Relaxed structures: Fm-3m Co2FeAl(111) on P63/mmc Mg(0001)

4 cells of Co2FeAl(111) on 7 of Mg(0001), with [01-1] along [5-4-10]; the film is strained by +4.2% and +4.2% in the plane and −4.6% along its normal. The learned potential PET-MAD placed the film on the substrate, for up to three pairs of terminations. DFT then relaxed up to 6 Å on each side of the interface, with the rest of the substrate held and the rest of the film rigid, and the same atoms of each slab alone.

The interface (16 Al, 32 Co, 16 Fe and 35 Mg atoms), relaxed in r2SCAN+rVV10:
99
Lattice="-1.5709 8.1625 0 -6.2835 -5.4417 0 0 0 38.4" pbc="T T F"
Mg -6.283 -1.814 7.289
Mg -3.142 -1.814 7.289
Mg -4.713 0.907 7.289
Mg -1.571 0.907 7.289
Mg -6.283 3.628 7.289
Mg -3.142 3.628 7.289
Mg -1.571 6.349 7.289
Mg -6.282 -3.629 9.906
Mg -4.711 -0.908 9.906
Mg -1.57 -0.908 9.906
Mg -6.282 1.813 9.906
Mg -3.14 1.813 9.906
Mg -4.711 4.534 9.906
Mg -1.57 4.534 9.906
Mg -6.284 -1.814 12.503
Mg -3.142 -1.814 12.503
Mg -4.713 0.907 12.503
Mg -1.571 0.907 12.503
Mg -6.284 3.628 12.503
Mg -3.142 3.628 12.503
Mg -1.571 6.349 12.503
Mg -6.259 -3.674 14.912
Mg -4.706 -0.821 14.927
Mg -1.659 4.541 14.918
Mg -1.588 -0.894 15.045
Mg -6.336 1.827 15.495
Mg -3.134 1.802 15.464
Mg -4.722 4.584 15.463
Mg -6.302 -1.82 17.094
Mg -3.321 -1.24 17.699
Mg -0.99 0.747 17.706
Mg -2.015 5.911 17.702
Mg -5.374 0.779 18.491
Mg -2.724 3.103 18.494
Mg -6.058 4.208 18.475
Co -6.282 -1.832 19.571
Co -2.961 0.694 19.611
Co -7.34 2.195 19.613
Co -3.866 5.217 19.611
Fe -4.006 -1.38 20.4
Fe -0.762 1.411 20.392
Fe -4.719 2.709 20.409
Fe -1.532 5.363 20.392
Co -1.576 -0.919 21.048
Co -4.7 -3.652 21.098
Co -5.504 0.458 21.1
Co -2.382 3.152 21.103
Al -6.29 -1.827 21.974
Al -3.149 0.892 21.979
Al -7.074 2.258 21.979
Al -3.929 4.976 21.981
Co -3.927 -1.372 22.758
Co -0.793 1.346 22.757
Co -4.717 2.709 22.751
Co -1.577 5.435 22.755
Fe -4.716 -3.641 23.55
Fe -1.575 -0.918 23.555
Fe -5.502 0.445 23.552
Fe -2.362 3.164 23.552
Co -6.288 -1.825 24.359
Co -3.145 0.896 24.362
Co -7.075 2.257 24.362
Co -3.932 4.979 24.363
Al -3.93 -1.367 25.195
Al -0.788 1.353 25.195
Al -4.715 2.714 25.195
Al -1.574 5.435 25.195
Co -4.715 -3.635 25.973
Co -1.574 -0.914 25.973
Co -5.501 0.447 25.973
Co -2.359 3.167 25.973
Fe -6.286 -1.821 26.75
Fe -3.144 0.9 26.75
Fe -7.072 2.26 26.75
Fe -3.93 4.981 26.75
Co -3.93 -1.367 27.528
Co -0.788 1.353 27.528
Co -4.715 2.714 27.528
Co -1.574 5.435 27.528
Al -4.715 -3.635 28.305
Al -1.574 -0.914 28.305
Al -5.501 0.447 28.305
Al -2.359 3.167 28.305
Co -6.286 -1.821 29.082
Co -3.144 0.9 29.082
Co -7.072 2.26 29.082
Co -3.93 4.981 29.082
Fe -3.93 -1.367 29.86
Fe -0.788 1.353 29.86
Fe -4.715 2.714 29.86
Fe -1.574 5.435 29.86
Co -4.715 -3.635 30.637
Co -1.574 -0.914 30.637
Co -5.501 0.447 30.637
Co -2.359 3.167 30.637
Al -6.286 -1.821 31.415
Al -3.144 0.9 31.415
Al -7.072 2.26 31.415
Al -3.93 4.981 31.415

The strained slab of Fm-3m Co2FeAl(111) alone (16 Al, 32 Co and 16 Fe atoms), relaxed in r2SCAN+rVV10:
64
Lattice="-1.5709 8.1625 0 -6.2835 -5.4417 0 0 0 25.6" pbc="T T F"
Co -6.263 -1.789 6.865
Co -3.121 0.932 6.865
Co -7.049 2.292 6.865
Co -3.907 5.013 6.865
Fe -3.91 -1.342 7.658
Fe -0.768 1.379 7.658
Fe -4.695 2.74 7.658
Fe -1.554 5.461 7.658
Co -4.702 -3.617 8.22
Co -1.561 -0.896 8.22
Co -5.488 0.464 8.22
Co -2.346 3.185 8.22
Al -6.27 -1.8 9.203
Al -3.128 0.921 9.203
Al -7.055 2.281 9.203
Al -3.913 5.002 9.203
Co -3.913 -1.348 9.975
Co -0.771 1.373 9.975
Co -4.699 2.733 9.975
Co -1.557 5.454 9.975
Fe -4.699 -3.616 10.762
Fe -1.557 -0.895 10.762
Fe -5.484 0.466 10.762
Fe -2.342 3.187 10.762
Co -6.27 -1.803 11.574
Co -3.128 0.918 11.574
Co -7.055 2.278 11.574
Co -3.914 4.999 11.574
Al -3.914 -1.35 12.411
Al -0.772 1.37 12.411
Al -4.699 2.731 12.411
Al -1.558 5.452 12.411
Co -4.699 -3.618 13.189
Co -1.558 -0.897 13.189
Co -5.485 0.463 13.189
Co -2.343 3.184 13.189
Fe -6.27 -1.804 13.966
Fe -3.128 0.917 13.966
Fe -7.056 2.277 13.966
Fe -3.914 4.998 13.966
Co -3.914 -1.35 14.744
Co -0.772 1.37 14.744
Co -4.699 2.731 14.744
Co -1.558 5.452 14.744
Al -4.699 -3.618 15.521
Al -1.558 -0.897 15.521
Al -5.485 0.463 15.521
Al -2.343 3.184 15.521
Co -6.27 -1.804 16.299
Co -3.128 0.917 16.299
Co -7.056 2.277 16.299
Co -3.914 4.998 16.299
Fe -3.914 -1.35 17.076
Fe -0.772 1.37 17.076
Fe -4.699 2.731 17.076
Fe -1.558 5.452 17.076
Co -4.699 -3.618 17.853
Co -1.558 -0.897 17.853
Co -5.485 0.463 17.853
Co -2.343 3.184 17.853
Al -6.27 -1.804 18.631
Al -3.128 0.917 18.631
Al -7.056 2.277 18.631
Al -3.914 4.998 18.631

The interface (16 Al, 32 Co, 16 Fe and 35 Mg atoms), relaxed in r2SCAN+rVV10:
99
Lattice="-1.5709 8.1625 0 -6.2835 -5.4417 0 0 0 38.4" pbc="T T F"
Mg -6.283 -1.814 7.194
Mg -3.142 -1.814 7.194
Mg -4.713 0.907 7.194
Mg -1.571 0.907 7.194
Mg -6.283 3.628 7.194
Mg -3.142 3.628 7.194
Mg -1.571 6.349 7.194
Mg -6.282 -3.629 9.81
Mg -4.711 -0.908 9.81
Mg -1.57 -0.908 9.81
Mg -6.282 1.813 9.81
Mg -3.14 1.813 9.81
Mg -4.711 4.534 9.81
Mg -1.57 4.534 9.81
Mg -6.284 -1.814 12.408
Mg -3.142 -1.814 12.408
Mg -4.713 0.907 12.408
Mg -1.571 0.907 12.408
Mg -6.284 3.628 12.408
Mg -3.142 3.628 12.408
Mg -1.571 6.349 12.408
Mg -6.372 -3.627 14.846
Mg -6.263 1.78 14.842
Mg -4.716 4.613 14.843
Mg -1.593 4.552 14.982
Mg -4.77 -0.888 15.239
Mg -1.578 -0.923 15.244
Mg -3.15 1.865 15.238
Mg -6.298 3.636 17.028
Mg -6.693 -2.195 17.641
Mg -7.329 0.774 17.643
Mg -3.308 4.175 17.639
Mg -3.739 -1.819 18.119
Mg -1.278 0.43 18.128
Mg -4.442 1.405 18.108
Fe -5.591 -0.471 19.623
Fe -2.37 2.365 19.62
Fe -6.301 3.653 19.578
Fe -3.097 6.316 19.619
Co -3.16 0.017 20.133
Co -6.296 -2.727 20.187
Co -7.07 1.401 20.181
Co -3.971 4.112 20.184
Al -3.948 -2.239 21.007
Al -0.813 0.467 21.006
Al -4.725 1.829 20.997
Al -1.589 4.555 20.958
Co -5.521 -0.432 21.867
Co -2.375 2.292 21.865
Co -6.303 3.648 21.862
Co -3.159 6.366 21.866
Fe -6.302 -2.702 22.671
Fe -3.161 0.023 22.66
Fe -7.086 1.384 22.672
Fe -3.951 4.103 22.671
Co -3.947 -2.243 23.44
Co -0.807 0.474 23.44
Co -4.731 1.833 23.439
Co -1.592 4.554 23.428
Al -5.519 -0.43 24.271
Al -2.376 2.291 24.271
Al -6.302 3.652 24.264
Al -3.16 6.372 24.269
Co -6.302 -2.695 25.085
Co -3.16 0.026 25.085
Co -7.088 1.386 25.085
Co -3.946 4.107 25.085
Fe -3.946 -2.242 25.862
Fe -0.804 0.479 25.862
Fe -4.731 1.84 25.862
Fe -1.59 4.56 25.862
Co -5.517 -0.428 26.64
Co -2.375 2.293 26.64
Co -6.302 3.654 26.64
Co -3.16 6.374 26.64
Al -6.302 -2.695 27.417
Al -3.16 0.026 27.417
Al -7.088 1.386 27.417
Al -3.946 4.107 27.417
Co -3.946 -2.242 28.195
Co -0.804 0.479 28.195
Co -4.731 1.84 28.195
Co -1.59 4.56 28.195
Fe -5.517 -0.428 28.972
Fe -2.375 2.293 28.972
Fe -6.302 3.654 28.972
Fe -3.16 6.374 28.972
Co -6.302 -2.695 29.749
Co -3.16 0.026 29.749
Co -7.088 1.386 29.749
Co -3.946 4.107 29.749
Al -3.946 -2.242 30.527
Al -0.804 0.479 30.527
Al -4.731 1.84 30.527
Al -1.59 4.56 30.527
Co -5.517 -0.428 31.304
Co -2.375 2.293 31.304
Co -6.302 3.654 31.304
Co -3.16 6.374 31.304

The strained slab of Fm-3m Co2FeAl(111) alone (16 Al, 32 Co and 16 Fe atoms), relaxed in r2SCAN+rVV10:
64
Lattice="-1.5709 8.1625 0 -6.2835 -5.4417 0 0 0 25.6" pbc="T T F"
Fe -5.525 -0.422 6.901
Fe -2.383 2.298 6.901
Fe -6.31 3.659 6.901
Fe -3.168 6.38 6.901
Co -6.308 -2.684 7.57
Co -3.167 0.036 7.57
Co -7.094 1.397 7.57
Co -3.952 4.118 7.57
Al -3.953 -2.233 8.319
Al -0.811 0.488 8.319
Al -4.738 1.849 8.319
Al -1.596 4.569 8.319
Co -5.524 -0.421 9.146
Co -2.383 2.3 9.146
Co -6.31 3.66 9.146
Co -3.168 6.381 9.146
Fe -6.309 -2.688 10.005
Fe -3.168 0.033 10.005
Fe -7.095 1.393 10.005
Fe -3.953 4.114 10.005
Co -3.954 -2.237 10.765
Co -0.812 0.484 10.765
Co -4.739 1.844 10.765
Co -1.598 4.565 10.765
Al -5.524 -0.421 11.575
Al -2.383 2.299 11.575
Al -6.31 3.66 11.575
Al -3.168 6.381 11.575
Co -6.309 -2.687 12.411
Co -3.168 0.034 12.411
Co -7.095 1.394 12.411
Co -3.953 4.115 12.411
Fe -3.953 -2.234 13.189
Fe -0.811 0.487 13.189
Fe -4.738 1.847 13.189
Fe -1.597 4.568 13.189
Co -5.524 -0.42 13.966
Co -2.382 2.301 13.966
Co -6.309 3.661 13.966
Co -3.168 6.382 13.966
Al -6.309 -2.687 14.744
Al -3.168 0.034 14.744
Al -7.095 1.394 14.744
Al -3.953 4.115 14.744
Co -3.953 -2.234 15.521
Co -0.811 0.487 15.521
Co -4.738 1.847 15.521
Co -1.597 4.568 15.521
Fe -5.524 -0.42 16.299
Fe -2.382 2.301 16.299
Fe -6.309 3.661 16.299
Fe -3.168 6.382 16.299
Co -6.309 -2.687 17.076
Co -3.168 0.034 17.076
Co -7.095 1.394 17.076
Co -3.953 4.115 17.076
Al -3.953 -2.234 17.853
Al -0.811 0.487 17.853
Al -4.738 1.847 17.853
Al -1.597 4.568 17.853
Co -5.524 -0.42 18.631
Co -2.382 2.301 18.631
Co -6.309 3.661 18.631
Co -3.168 6.382 18.631

The interface (16 Al, 32 Co, 16 Fe and 35 Mg atoms), relaxed in r2SCAN+rVV10:
99
Lattice="-1.5709 8.1625 0 -6.2835 -5.4417 0 0 0 38.4" pbc="T T F"
Mg -6.283 -1.814 7.174
Mg -3.142 -1.814 7.174
Mg -4.713 0.907 7.174
Mg -1.571 0.907 7.174
Mg -6.283 3.628 7.174
Mg -3.142 3.628 7.174
Mg -1.571 6.349 7.174
Mg -6.282 -3.629 9.791
Mg -4.711 -0.908 9.791
Mg -1.57 -0.908 9.791
Mg -6.282 1.813 9.791
Mg -3.14 1.813 9.791
Mg -4.711 4.534 9.791
Mg -1.57 4.534 9.791
Mg -6.284 -1.814 12.388
Mg -3.142 -1.814 12.388
Mg -4.713 0.907 12.388
Mg -1.571 0.907 12.388
Mg -6.284 3.628 12.388
Mg -3.142 3.628 12.388
Mg -1.571 6.349 12.388
Mg -6.376 -3.641 14.818
Mg -6.259 1.75 14.797
Mg -4.688 4.625 14.811
Mg -1.582 4.537 14.986
Mg -4.748 -0.905 15.172
Mg -1.563 -0.914 15.184
Mg -3.166 1.847 15.186
Mg -6.253 3.617 16.94
Mg -6.649 -2.244 17.587
Mg -7.268 0.745 17.583
Mg -3.284 4.149 17.585
Mg -3.682 -1.819 18.051
Mg -1.203 0.384 18.109
Mg -4.404 1.402 18.099
Al -5.558 -0.524 19.63
Al -2.309 2.341 19.631
Al -6.239 3.608 19.59
Al -3.028 6.25 19.631
Co -6.245 -2.784 20.217
Co -3.103 -0.032 20.157
Co -7.009 1.361 20.212
Co -3.916 4.059 20.224
Fe -3.886 -2.282 21.015
Fe -0.763 0.42 21.027
Fe -4.664 1.773 21.02
Fe -1.534 4.506 21.029
Co -5.46 -0.482 21.915
Co -2.319 2.236 21.917
Co -6.246 3.597 21.886
Co -3.104 6.319 21.917
Al -6.242 -2.752 22.665
Al -3.105 -0.029 22.65
Al -7.028 1.334 22.665
Al -3.895 4.051 22.667
Co -3.89 -2.296 23.437
Co -0.749 0.422 23.439
Co -4.673 1.783 23.44
Co -1.533 4.505 23.445
Fe -5.46 -0.485 24.285
Fe -2.32 2.234 24.285
Fe -6.247 3.596 24.272
Fe -3.105 6.319 24.285
Co -6.247 -2.755 25.106
Co -3.106 -0.034 25.106
Co -7.033 1.327 25.106
Co -3.891 4.047 25.106
Al -3.891 -2.301 25.883
Al -0.749 0.42 25.883
Al -4.677 1.78 25.883
Al -1.535 4.501 25.883
Co -5.462 -0.487 26.661
Co -2.32 2.234 26.661
Co -6.247 3.594 26.661
Co -3.106 6.315 26.661
Fe -6.247 -2.755 27.438
Fe -3.106 -0.034 27.438
Fe -7.033 1.327 27.438
Fe -3.891 4.047 27.438
Co -3.891 -2.301 28.216
Co -0.749 0.42 28.216
Co -4.677 1.78 28.216
Co -1.535 4.501 28.216
Al -5.462 -0.487 28.993
Al -2.32 2.234 28.993
Al -6.247 3.594 28.993
Al -3.106 6.315 28.993
Co -6.247 -2.755 29.77
Co -3.106 -0.034 29.77
Co -7.033 1.327 29.77
Co -3.891 4.047 29.77
Fe -3.891 -2.301 30.548
Fe -0.749 0.42 30.548
Fe -4.677 1.78 30.548
Fe -1.535 4.501 30.548
Co -5.462 -0.487 31.325
Co -2.32 2.234 31.325
Co -6.247 3.594 31.325
Co -3.106 6.315 31.325

The strained slab of Fm-3m Co2FeAl(111) alone (16 Al, 32 Co and 16 Fe atoms), relaxed in r2SCAN+rVV10:
64
Lattice="-1.5709 8.1625 0 -6.2835 -5.4417 0 0 0 25.6" pbc="T T F"
Al -5.449 -0.474 6.889
Al -2.308 2.246 6.889
Al -6.235 3.607 6.889
Al -3.093 6.328 6.889
Co -6.239 -2.754 7.573
Co -3.098 -0.034 7.573
Co -7.025 1.327 7.573
Co -3.883 4.048 7.573
Fe -3.882 -2.298 8.322
Fe -0.74 0.423 8.322
Fe -4.667 1.783 8.322
Fe -1.526 4.504 8.322
Co -5.455 -0.49 9.212
Co -2.313 2.231 9.212
Co -6.24 3.591 9.212
Co -3.098 6.312 9.212
Al -6.241 -2.76 9.99
Al -3.099 -0.039 9.99
Al -7.026 1.321 9.99
Al -3.885 4.042 9.99
Co -3.884 -2.305 10.743
Co -0.743 0.415 10.743
Co -4.67 1.776 10.743
Co -1.528 4.497 10.743
Fe -5.454 -0.487 11.59
Fe -2.312 2.234 11.59
Fe -6.239 3.595 11.59
Fe -3.097 6.315 11.59
Co -6.24 -2.756 12.411
Co -3.098 -0.035 12.411
Co -7.025 1.325 12.411
Co -3.883 4.046 12.411
Al -3.883 -2.303 13.189
Al -0.742 0.418 13.189
Al -4.669 1.779 13.189
Al -1.527 4.5 13.189
Co -5.454 -0.489 13.966
Co -2.312 2.232 13.966
Co -6.24 3.593 13.966
Co -3.098 6.313 13.966
Fe -6.24 -2.756 14.744
Fe -3.098 -0.035 14.744
Fe -7.025 1.325 14.744
Fe -3.883 4.046 14.744
Co -3.883 -2.303 15.521
Co -0.742 0.418 15.521
Co -4.669 1.779 15.521
Co -1.527 4.5 15.521
Al -5.454 -0.489 16.299
Al -2.312 2.232 16.299
Al -6.24 3.593 16.299
Al -3.098 6.313 16.299
Co -6.24 -2.756 17.076
Co -3.098 -0.035 17.076
Co -7.025 1.325 17.076
Co -3.883 4.046 17.076
Fe -3.883 -2.303 17.853
Fe -0.742 0.418 17.853
Fe -4.669 1.779 17.853
Fe -1.527 4.5 17.853
Co -5.454 -0.489 18.631
Co -2.312 2.232 18.631
Co -6.24 3.593 18.631
Co -3.098 6.313 18.631
